Relaxed structures: amorphous Ni54N27Zr19

A learned potential made each cell by melting and quenching, and DFT then relaxed it at 0 K.

A cell of the glass, with its volume free (N26Ni53Zr19), relaxed in r2SCAN:
98
Lattice="10.4858 0 0 0 10.4858 0 0 0 10.4858" pbc="T T T"
Ni 1.501 6.829 0.132
Ni 2.423 9.2 0.144
Ni 5.121 4.2 0.627
Ni 9.575 3.359 0.74
N 7.064 8.312 0.947
Zr 5.035 9.403 0.91
N 6.29 0.611 1.041
Ni 5.985 6.643 0.966
N 3.797 2.862 1.137
Zr 9.177 7.881 1.216
Zr 2.381 4.516 1.34
N 4.325 5.76 1.279
Zr 2.462 1.206 1.374
Ni 8.094 5.307 1.385
N 1.569 8.103 1.39
N 9.385 10.289 1.419
N 0.827 2.709 1.453
Ni 3.328 7.395 1.635
Ni 0.625 9.638 1.647
Zr 5.392 2.026 2.368
Ni 10.221 5.037 2.502
Zr 7.561 10.117 2.52
N 3.892 0.34 2.679
Zr 9.978 1.492 2.654
Ni 8.091 3.397 2.656
Ni 6.216 4.808 2.786
Ni 1.001 7.098 2.884
Ni 4.078 5.645 3.147
Ni 5.523 7.521 3.122
N 7.844 1.64 3.348
Ni 1.5 2.913 3.308
N 8.468 8.307 3.433
Ni 2.295 9.833 3.405
Ni 4.797 9.653 3.745
Zr 8.195 6.236 3.843
Ni 1.959 5.055 3.997
Ni 3.216 7.72 4.014
N 1.481 8.353 4.237
Ni 3.372 1.486 4.277
Ni 9.772 3.622 4.391
N 5.175 2.187 4.504
Ni 6.953 8.73 4.62
Ni 1.003 0.916 4.789
Ni 4.349 3.856 4.768
Ni 0.043 5.855 4.932
Ni 5.872 5.87 4.874
Ni 8.886 1.059 4.964
Zr 9.973 8.648 5.036
Zr 7.028 3.157 5.056
Ni 1.842 3.099 5.523
Ni 3.573 5.94 5.488
Ni 3.121 9.834 5.648
N 9.055 6.769 5.825
Zr 5.616 0.499 5.878
Ni 4.812 8.018 5.851
N 10.187 0.18 5.959
Ni 1.917 7.742 6.046
N 7.485 1.432 6.292
Ni 8.112 5.236 6.377
N 6.29 8.953 6.355
Ni 7.435 7.55 6.55
Ni 10.211 3.943 6.567
Ni 1.656 5.216 6.57
Ni 3.048 1.469 6.808
Ni 0.126 1.666 7.016
Ni 3.613 4.101 7.113
Ni 1.103 9.982 7.096
Ni 8.656 0.107 7.23
N 0.494 8.263 7.27
N 7.071 4.078 7.375
Zr 5.595 5.712 7.441
Ni 8.27 2.549 7.57
Ni 5.737 2.797 7.57
Ni 3.183 6.562 7.715
N 4.783 1.162 7.766
Zr 10.088 6.394 7.767
Ni 1.641 3.127 7.869
Zr 3.879 9.709 8.276
Ni 1.744 8.115 8.609
Ni 9.716 8.89 8.575
Ni 9.979 3.647 8.834
Ni 1.679 0.846 8.921
Ni 1.833 5.105 9.049
N 8.305 10.055 9.04
Zr 7.153 8.042 9.291
Zr 3.785 2.454 9.356
N 5.989 6.175 9.427
N 5.587 9.447 9.389
Zr 6.638 0.877 9.45
Zr 7.375 4.259 9.577
N 9.204 7.19 9.619
N 8.629 2.5 9.674
N 5.81 2.916 9.811
Zr 9.801 0.777 9.94
Ni 3.962 6.233 9.907
N 3.199 0.342 10.023
Ni 1.251 2.982 10.118
Ni 10.014 5.598 10.402

A cell of the glass, with its volume free (N28Ni55Zr19), relaxed in r2SCAN:
102
Lattice="10.6391 0 0 0 10.6391 0 0 0 10.6391" pbc="T T T"
Ni 10.483 7.516 0.017
Ni 8.352 0.497 0.159
N 5.232 6.379 0.202
Ni 7.94 3.068 0.337
Ni 6.729 5.272 0.646
Ni 1.89 6.123 0.615
Zr 0.308 3.734 0.719
Ni 8.251 7.511 0.797
Ni 1.651 8.911 0.786
Ni 3.375 4.023 0.947
Ni 5.344 10.137 0.933
Ni 3.093 0.19 1.138
Ni 5.966 7.888 1.175
Ni 9.891 9.631 1.426
N 2.848 7.618 1.456
Ni 4.621 1.868 1.762
Ni 7.462 9.55 1.759
Ni 9.502 1.696 1.877
Ni 10.085 6.111 1.941
Ni 6.975 1.252 2.113
Ni 1.054 0.365 2.219
Ni 6.244 3.518 2.217
Ni 2.33 2.3 2.263
Zr 4.37 6.074 2.252
Ni 8.569 4.215 2.375
Ni 3.965 8.78 2.404
Ni 1.931 4.71 2.628
Ni 7.196 6.347 2.58
N 10.148 3.32 2.743
N 9.989 0.286 2.986
Ni 9.046 8.006 2.967
Zr 1.404 7.514 3.161
Ni 3.991 3.765 3.302
Ni 5.52 10.571 3.259
Ni 8.474 10.217 3.749
N 5.839 6.275 3.833
N 10.11 6.638 3.784
Ni 7.646 2.613 3.921
Ni 0.029 4.743 3.904
Zr 2.906 0.188 4.051
Ni 5.358 2.104 4.14
Ni 0.18 9.71 4.07
N 4.423 9.326 4.158
Ni 6.27 4.583 4.263
Ni 8.526 5.768 4.316
Zr 10.554 1.945 4.36
Zr 6.261 8.281 4.373
Ni 2.291 3.044 4.735
Ni 2.685 5.494 4.686
N 1.724 9.034 4.821
N 8.731 2.051 5.347
N 7.826 9.348 5.336
Zr 9.344 7.927 5.625
N 1.818 1.398 5.655
Ni 4.454 3.808 5.664
Zr 3.371 7.956 5.705
Zr 7.231 0.635 5.951
Ni 3.745 1.45 6.155
Zr 8.634 4.039 6.204
N 1.868 6.24 6.155
N 8.121 6.229 6.19
Ni 0.72 4.758 6.306
N 5.391 7.73 6.274
Zr 6.088 5.903 6.81
Zr 1.286 10.079 6.762
N 5.279 0.779 6.953
Ni 2.988 5.08 7.131
N 10.483 8.6 7.248
N 10.342 3.402 7.289
Ni 4.067 10.048 7.443
N 4.646 4.471 7.486
Zr 1.538 2.515 7.616
N 7.354 3.268 7.645
N 2.702 8.705 7.66
N 8.128 0.313 7.835
Ni 5.939 8.518 7.885
Zr 1.289 7.088 8.035
Zr 5.383 2.652 8.145
Ni 8.649 6.524 8.067
N 0.312 0.723 8.229
Ni 6.356 0.156 8.48
Zr 9.011 2.059 8.503
Ni 10.398 4.822 8.531
N 7.574 8.067 8.637
Zr 9.311 9.442 8.77
Ni 7.256 4.474 9.108
Ni 4.6 5.339 9.286
N 10.004 6.389 9.312
N 2.72 6.264 9.445
Ni 2.17 4.515 9.463
Ni 6.543 6.857 9.53
Ni 4.261 0.07 9.642
N 1.679 2.735 9.784
Zr 3.829 7.951 10.086
Ni 6.952 9.188 10.058
Ni 3.38 2.123 10.248
Zr 0.793 0.811 10.273
N 0.151 9.322 10.432
Ni 6.155 1.347 10.485
Ni 9.035 5.406 10.511
N 9.528 2.02 10.604
Ni 5.449 3.479 10.621

A cell of the glass, with its volume free (N26Ni53Zr19), relaxed in r2SCAN:
98
Lattice="10.5111 0 0 0 10.5111 0 0 0 10.5111" pbc="T T T"
Ni 3.421 1.7 0.177
Ni 5.638 7.898 0.155
N 10.178 4.61 0.515
Ni 7.738 6.827 0.562
Ni 7.353 9.448 0.576
Ni 1.648 7.866 0.667
Ni 10.263 6.449 0.849
Ni 4.934 10.153 0.751
N 10.284 8.291 1.143
Zr 8.046 4.184 1.439
Ni 2.754 10.051 1.388
Ni 3.901 7.859 1.624
Ni 1.652 1.59 1.833
Ni 5.672 2.827 1.8
Ni 2.437 5.884 1.947
N 7.419 2.103 2.022
Ni 3.292 3.54 1.973
Zr 9.002 0.653 2.055
Zr 5.138 5.567 2.099
Ni 0.571 9.594 2.16
N 7.219 6.276 2.29
N 0.014 2.106 2.357
Ni 6.353 0.46 2.467
Ni 3.982 1.317 2.508
Zr 0.446 4.139 2.512
Ni 6.228 8.01 2.622
N 7.61 9.452 2.56
Zr 8.94 7.743 2.826
Ni 2.031 8.031 3.086
Ni 4.441 9.576 3.065
N 8.917 4.25 3.362
Ni 2.321 10.412 3.667
Ni 4.932 3.332 3.893
Ni 4.038 7.111 3.939
Ni 0.351 1.168 3.994
Ni 7.597 5.5 3.99
Ni 1.929 5.947 4.316
N 9.042 0.725 4.469
Ni 5.222 0.937 4.508
Ni 9.944 5.353 4.544
Zr 8.177 2.634 4.564
Zr 2.443 2.706 4.564
N 1.028 4.353 4.665
Zr 7.509 9.814 4.719
Ni 0.349 7.672 4.779
N 9.164 8.526 4.847
Ni 6.173 7.052 5.008
N 6.083 2.501 5.119
Ni 4.816 9.091 5.203
Ni 3.846 4.981 5.263
Ni 2.505 8.503 5.433
N 1.412 1.086 5.654
Ni 3.19 0.302 5.791
Ni 6.177 4.28 5.839
N 7.253 5.777 5.829
Ni 4.559 2.541 6.215
Zr 10.384 10.208 6.281
Ni 4.183 7.044 6.368
N 0.914 8.402 6.414
N 2.955 3.525 6.495
Zr 8.765 7.27 6.51
N 8.861 2.633 6.624
Ni 8.466 4.498 6.665
Ni 5.438 0.247 6.765
Zr 0.932 4.543 6.864
Ni 6.178 8.447 6.97
Ni 7.084 2.058 7.057
Ni 3.851 9.2 7.444
N 9.849 5.757 7.504
Ni 6.424 6.066 7.473
Ni 7.73 10.183 7.689
Zr 2.115 1.711 7.806
Zr 4.071 4.692 7.934
Zr 1.964 7.501 7.998
N 8.883 8.772 7.968
N 6.328 0.812 8.289
N 0.409 0.42 8.363
N 0.661 3.182 8.445
N 2.143 5.471 8.479
Ni 4.875 1.942 8.593
Zr 9.444 2.026 8.55
Ni 6.744 3.87 8.57
Ni 4.821 7.352 8.593
Ni 7.443 7.886 8.975
Ni 5.644 9.742 9.058
N 3.435 2.927 9.284
Zr 8.916 5.273 9.296
N 1.609 8.829 9.588
Zr 9.881 9.356 9.714
N 8.094 3.285 9.81
Ni 6.045 5.732 9.834
Ni 1.677 0.144 9.94
Ni 3.452 8.859 9.854
Zr 1.725 4.18 10.077
N 8.666 0.417 10.404
Zr 6.867 1.585 10.37
Ni 4.714 3.834 10.387
Ni 3.633 6.248 10.387

A cell of the glass, with its volume free (N28Ni55Zr19), relaxed in r2SCAN:
102
Lattice="10.6126 0 0 0 10.6126 0 0 0 10.6126" pbc="T T T"
Ni 6.8 4.962 0.044
Zr 8.58 2.421 0.242
Zr 4.109 6.008 0.199
Ni 5.062 8.766 0.29
Ni 9.334 8.489 0.542
Ni 0.909 1.553 0.795
N 6.492 3.245 0.762
Ni 7.007 7.289 0.849
Ni 2.787 8.231 0.906
Ni 8.798 5.781 1.039
Ni 7.212 10.092 1.08
Ni 10.589 4.17 1.212
Zr 5.398 1.374 1.257
Ni 5.099 4.142 1.801
Ni 9.747 10.575 1.8
N 5.494 9.759 1.881
Ni 0.747 8.614 1.979
Ni 3.636 10.18 1.992
Zr 2.533 3.181 2.106
N 3.961 5.613 2.315
Ni 7.18 3.275 2.433
Ni 10.563 6.262 2.403
Ni 2.286 6.447 2.447
Ni 10.2 2.251 2.709
N 6.893 7.072 2.743
Ni 1.458 0.264 2.876
Ni 7.815 1.082 2.883
Ni 9.067 4.43 2.943
Zr 4.909 7.673 2.866
Zr 8.681 8.093 3.041
N 4.27 3.069 3.292
N 0.951 7.456 3.346
N 8.689 10.206 3.344
Ni 0.853 4.338 3.507
Ni 3.585 1.326 3.727
Ni 5.672 10.387 3.67
N 7.483 3.969 4.105
Ni 3.245 9.584 4.172
Ni 10.061 0.305 4.37
Ni 1.23 2.143 4.394
Ni 1.009 8.896 4.485
Zr 3.733 5.056 4.553
Zr 6.961 5.971 4.628
Zr 5.867 2.503 4.78
Ni 9.886 5.656 4.776
Ni 1.518 6.493 4.76
N 4.969 6.763 4.79
N 8.721 7.164 4.962
Ni 7.74 10.388 5.066
Zr 9.077 2.97 5.201
Ni 5.261 8.598 5.431
N 5.901 10.341 5.491
Ni 1.888 0.145 5.643
Ni 9.485 8.741 5.654
Ni 4.209 0.251 6.017
Ni 3.248 2.567 5.951
Ni 1.204 4.231 6.043
N 4.773 3.823 6.104
N 1.403 2.355 6.182
N 2.481 5.859 6.297
N 9.412 10.45 6.284
N 7.452 2.331 6.359
N 9.862 4.545 6.356
Zr 2.814 8.078 6.498
Ni 0.041 1.188 6.62
Ni 6.456 0.778 6.894
N 7.047 5.673 6.853
Zr 8.925 6.539 7.021
Ni 1.05 6.274 7.503
N 4.602 8.053 7.533
Ni 8.193 9.723 7.577
Zr 6.596 3.779 7.672
Ni 1.868 2.609 7.921
Zr 3.411 4.648 7.887
Ni 2.432 0.253 8.035
Ni 8.527 1.618 7.988
Ni 4.443 1.887 7.955
Zr 0.167 9.465 7.986
Zr 6.089 6.884 8.346
N 1.582 7.938 8.306
N 7.946 8 8.292
Zr 10.157 3.955 8.453
Zr 4.932 9.935 8.482
N 10.173 6.07 8.748
N 8.245 3.295 8.944
Ni 0.171 1.289 9.08
N 5.291 5.062 9.108
Ni 3.331 8.048 9.184
Ni 6.751 0.75 9.44
N 2.478 5.45 9.649
N 4.955 1.454 9.709
Ni 8.673 6.872 9.653
Ni 7.226 8.934 9.684
N 1.715 0.591 9.814
Ni 5.056 3.319 9.88
Ni 3.08 1.899 10.048
Ni 8.976 10.551 9.956
Ni 1.658 3.868 10.113
Zr 0.916 6.767 10.257
N 0.073 2.945 10.43
Ni 3.106 10.169 10.35
Ni 0.65 9.868 10.611

A cell of the glass, with its volume free (N26Ni53Zr19), relaxed in r2SCAN:
98
Lattice="10.536 0 0 0 10.536 0 0 0 10.536" pbc="T T T"
Zr 2.512 4.254 0.099
Ni 8.38 3.665 0.507
N 9.611 5.187 0.509
Ni 1.267 9.911 0.595
N 5.532 0.186 0.69
N 5.879 5.806 0.658
Zr 7.922 6.425 0.923
Ni 7.328 1.527 1.067
N 4.042 3.091 1.114
N 2.675 8.635 1.163
Ni 3.804 10.068 1.154
N 1.089 3.009 1.267
Zr 9.96 1.518 1.61
Zr 4.146 6.768 1.604
Zr 0.904 7.489 1.614
Zr 5.877 4.024 1.749
N 1.95 5.672 1.679
N 8.427 10.484 1.701
Ni 4.929 1.449 1.999
Zr 0.036 4.574 2.323
Zr 6.505 9.784 2.388
N 5.616 7.937 2.516
Zr 2.537 2.042 2.556
Ni 9.883 9.561 2.722
Ni 2.109 9.57 2.855
Ni 8.217 3.092 3.046
Ni 9.326 7.359 2.955
N 4.444 5.126 3.081
Ni 8.061 5.338 3.242
Ni 2.617 5.318 3.425
Ni 8.368 0.744 3.59
Ni 6.974 7.31 3.581
N 4.389 2.029 3.782
Ni 4.4 0.138 3.939
Ni 6.242 2.01 3.892
N 3.426 9.135 4.001
Ni 0.711 0.318 4.141
Ni 10.155 2.39 4.33
Ni 5.042 8.426 4.342
N 1.445 2.004 4.42
Ni 4.376 3.791 4.441
Ni 2.626 7.538 4.365
Ni 5.024 6.098 4.517
Ni 0.698 6.097 4.722
Ni 8.463 9.061 4.683
Ni 0.262 8.494 4.792
Ni 1.554 3.773 4.946
Ni 6.825 4.285 4.947
Ni 9.424 4.483 4.944
Ni 8.733 6.7 5.005
Ni 6.539 10.436 5.137
Ni 3.273 1.731 5.327
Ni 8.033 2.299 5.459
Ni 2.64 9.599 5.514
Ni 9.51 0.409 5.705
Ni 3.051 5.592 5.773
Ni 5.706 2.319 6.132
Zr 6.786 7.835 6.23
Ni 1.11 1.628 6.307
Ni 1.691 7.486 6.633
N 2.58 0.488 6.693
Ni 5.247 5.173 6.735
Ni 4.188 7.548 6.737
Ni 9.799 3.245 6.806
Ni 10.021 6.697 6.769
Ni 1.071 4.971 6.889
Ni 7.936 5.432 6.851
Ni 7.56 0.533 7.108
Ni 9.135 9.078 7.115
Ni 0.963 9.811 7.069
Zr 4.757 10.518 7.112
Zr 3.24 3.275 7.485
N 5.166 2.115 7.912
N 6.548 5.166 8.058
Ni 3.017 5.916 8.176
N 5.1 8.589 8.16
Zr 7.107 3.168 8.318
Zr 9.977 1.163 8.421
Ni 2.307 0.763 8.468
Ni 8.485 7.12 8.519
Ni 0.223 7.989 8.474
Ni 6.968 9.13 8.529
N 8.434 10.266 8.516
N 9.239 3.114 8.661
N 1.633 4.698 8.651
Zr 10.043 5.005 9.011
Zr 5.657 6.664 9.226
N 2.827 2.339 9.331
Zr 2.691 8.345 9.482
Ni 5.025 9.727 9.7
N 3.56 6.488 9.938
Zr 4.793 1.853 9.992
N 7.517 7.852 9.968
N 0.515 8.255 10.23
Ni 1.391 1.781 10.321
N 10.509 0.553 10.386
N 6.715 2.918 10.441
Zr 9.13 9.387 10.402

A cell of the glass, with its volume free (N28Ni55Zr19), relaxed in r2SCAN:
102
Lattice="10.6417 0 0 0 10.6417 0 0 0 10.6417" pbc="T T T"
Ni 0.436 5.859 0.168
Ni 0.286 10.63 0.226
N 4.322 2.551 0.465
Zr 6.587 6.901 0.598
Zr 2.561 1.402 0.816
Ni 2.114 8.782 0.847
Zr 3.424 6.106 0.902
Ni 10.284 8.382 0.853
N 6.464 9 0.877
N 3.517 10.125 1.015
Ni 0.995 3.849 1.298
N 9.958 4.659 1.264
Ni 6.817 4.406 1.418
Ni 9.015 6.229 1.487
Ni 7.207 2.052 1.682
N 5.199 5.58 1.941
N 0.876 0.309 2.015
N 7.954 0.442 1.983
Ni 9.671 10.513 2.141
Ni 8.969 3.437 2.246
Ni 1.154 6.955 2.248
N 2.15 2.838 2.356
Zr 4.575 3.228 2.458
N 7.712 7.11 2.7
Zr 7.297 9.286 2.862
Ni 1.027 9.38 3.001
Ni 10.525 4.906 3.072
Zr 3.851 10.006 3.06
N 4.373 1.315 3.34
Zr 0.406 1.939 3.313
Ni 2.226 4.428 3.348
Ni 9.501 7.716 3.329
Ni 6.997 3.506 3.605
Ni 8.351 1.355 3.668
Ni 8.319 5.591 3.678
N 0.684 7.771 3.833
Zr 5.811 6.425 3.875
N 4.64 8.177 3.889
Ni 5.979 1.118 4.238
N 3.605 3.77 4.415
Ni 9.482 9.986 4.49
Ni 1.018 6.103 4.587
Ni 9.222 3.646 4.697
Ni 5.827 9.348 4.87
Zr 2.729 8.033 4.985
N 2.75 10.205 4.978
Zr 3.208 1.72 5.175
Ni 5.27 3.789 5.213
N 0.995 1.911 5.374
Ni 10.564 8.153 5.461
Ni 3.019 5.013 5.563
Ni 1.014 10.579 5.609
Ni 7.608 0.045 5.738
Ni 7.344 2.443 5.657
Ni 7.326 4.931 5.67
Ni 8.001 8.018 5.691
Ni 9.702 1.516 5.796
Ni 9.658 5.774 5.877
N 6.601 6.673 6.026
Zr 0.783 3.756 6.445
N 3.31 6.632 6.369
Ni 5.065 5.661 6.787
Ni 1.356 6.496 6.88
Ni 9.513 9.894 6.877
Ni 3.22 10.046 6.87
Ni 5.912 8.153 6.987
N 3.959 1.474 7.105
Ni 8.849 3.743 7.13
Ni 1.105 8.917 7.309
Ni 3.984 3.389 7.428
Zr 5.673 0.357 7.496
Ni 6.372 3.613 7.49
Ni 9.79 7.553 7.566
Ni 7.878 1.624 7.745
N 4.67 9.194 7.949
Zr 7.574 6.072 7.995
Ni 7.86 8.743 8.235
Ni 2.601 1.627 8.325
N 10.351 3.501 8.345
Zr 3.611 7.373 8.312
N 3.831 4.951 8.362
Ni 10.275 5.418 8.379
Zr 10.225 1.301 8.508
Ni 2.024 5.325 8.838
Ni 5.412 5.216 9.25
Ni 9.957 9.321 9.18
Ni 1.815 10.099 9.151
Ni 0.981 7.548 9.296
N 5.962 0.428 9.615
N 8.379 1.824 9.62
Ni 1.184 3.182 9.64
N 1.349 1.244 9.696
N 2.461 8.522 9.729
Ni 9.108 7.152 9.844
Ni 3.555 3.726 9.852
Zr 6.11 2.534 10.017
Zr 8.94 3.88 10.095
N 7.048 4.802 10.074
N 4.749 7.051 10.181
Zr 4.808 9.399 10.231
Zr 7.87 10.476 10.47
N 2.029 4.725 10.595
